Relaxed structures: Si0.53125Ge0.46875/Si0.21875Ge0.78125 on Si0.53125Ge0.46875(001)

Each layer is strained to the substrate's lattice, and an alloy is one quasirandom cell.

Bulk Si0.21875Ge0.78125, strained in its (001) plane (25 Ge and 7 Si atoms), relaxed in r2SCAN+rVV10:
32
Lattice="7.8263 0 0 0 7.8263 0 0 0 11.2881" pbc="T T T"
Ge 0.004 0.023 0.733
Ge 0.01 3.889 0.682
Ge 3.904 3.912 0.711
Si 3.909 0.001 0.76
Si 5.853 0.007 2.095
Ge 1.949 3.932 2.14
Ge 5.878 3.904 2.116
Si 1.973 7.81 2.117
Ge 1.934 1.926 3.523
Ge 5.893 1.919 3.528
Si 1.955 5.9 3.495
Ge 5.87 5.904 3.498
Si 0.005 1.94 4.927
Ge 3.909 1.945 4.933
Ge 0.029 5.887 4.904
Ge 3.883 5.883 4.91
Ge 0.031 0.023 6.344
Ge 0.004 3.891 6.308
Ge 3.909 3.914 6.338
Ge 3.883 0.001 6.373
Si 1.949 0.008 7.761
Ge 5.878 0.005 7.755
Ge 1.952 3.905 7.766
Ge 5.874 3.909 7.761
Ge 1.934 1.922 9.183
Ge 5.892 1.949 9.208
Ge 1.956 5.904 9.155
Ge 5.869 5.878 9.178
Si 0.01 1.942 10.594
Ge 3.904 1.918 10.617
Ge 0.004 5.882 10.588
Ge 3.908 5.908 10.611

A superlattice of the two layers (57 Ge and 39 Si atoms), relaxed in r2SCAN:
96
Lattice="7.8263 0 0 0 7.8263 0 0 0 33.4967" pbc="T T T"
Ge 0.027 0.028 0.705
Ge 0.028 3.885 0.67
Si 3.884 3.926 0.692
Si 3.885 7.813 0.726
Si 1.978 0.002 2.097
Si 1.981 3.91 2.07
Ge 5.842 3.916 2.074
Ge 5.846 7.822 2.105
Si 1.992 1.964 3.42
Si 1.94 5.861 3.414
Si 5.835 1.965 3.47
Si 5.887 5.86 3.474
Ge 0.014 1.985 4.791
Si 3.899 1.961 4.817
Si 0.017 5.841 4.788
Ge 3.897 5.866 4.821
Si 3.883 0.029 6.179
Si 0.03 3.942 6.181
Si 3.884 3.885 6.181
Ge 0.03 7.795 6.18
Si 1.962 3.913 7.536
Ge 5.866 3.914 7.537
Si 1.986 0.001 7.559
Ge 5.839 0.001 7.563
Ge 1.938 1.963 8.933
Ge 2 5.864 8.933
Ge 5.889 1.964 8.994
Ge 5.827 5.862 8.995
Si 0.019 1.961 10.353
Ge 3.894 1.965 10.401
Ge 0.018 5.866 10.353
Si 3.894 5.861 10.4
Si 3.882 7.798 11.747
Ge 0.034 0.032 11.75
Ge 0.034 3.882 11.771
Si 3.882 3.941 11.769
Ge 5.841 0.001 13.131
Si 1.986 7.825 13.139
Si 1.99 3.913 13.165
Ge 5.837 3.911 13.16
Si 2.004 1.944 14.486
Si 5.828 1.943 14.532
Si 1.944 5.881 14.488
Si 5.886 5.882 14.523
Ge 0.015 1.944 15.838
Si 0.008 5.883 15.841
Si 3.902 1.919 15.893
Ge 3.909 5.907 15.884
Ge 0.009 3.943 17.232
Si 3.905 0.024 17.301
Ge 3.906 3.887 17.256
Ge 0.01 7.797 17.279
Si 5.852 0.004 18.638
Ge 1.951 3.938 18.691
Ge 5.878 3.909 18.668
Si 1.976 7.806 18.669
Ge 1.926 1.926 20.071
Ge 5.902 1.918 20.075
Si 1.966 5.902 20.054
Ge 5.861 5.908 20.054
Si 0.005 1.94 21.486
Ge 3.91 1.944 21.481
Ge 0.03 5.888 21.455
Ge 3.883 5.885 21.478
Ge 0.032 0.022 22.904
Ge 3.882 0.006 22.937
Ge 0.004 3.892 22.867
Ge 3.909 3.91 22.899
Si 1.946 0.009 24.327
Ge 5.88 0.006 24.322
Ge 1.95 3.904 24.332
Ge 5.875 3.907 24.326
Ge 1.954 5.905 25.725
Ge 5.87 5.878 25.748
Ge 1.93 1.92 25.755
Ge 5.895 1.948 25.78
Si 0.008 1.942 27.174
Ge 3.904 1.917 27.189
Ge 0.004 5.883 27.168
Ge 3.908 5.909 27.183
Ge 0.001 0.025 28.608
Si 3.91 0.001 28.623
Ge 0.01 3.887 28.555
Ge 3.903 3.912 28.573
Si 5.845 0.008 29.971
Ge 1.954 3.931 30.012
Ge 5.871 3.902 29.986
Si 1.979 7.81 29.983
Ge 1.945 1.921 31.396
Ge 5.878 1.922 31.408
Si 1.961 5.904 31.362
Ge 5.863 5.901 31.372
Si 0.005 1.94 32.781
Ge 3.904 1.945 32.849
Ge 0.032 5.887 32.766
Ge 3.878 5.882 32.799
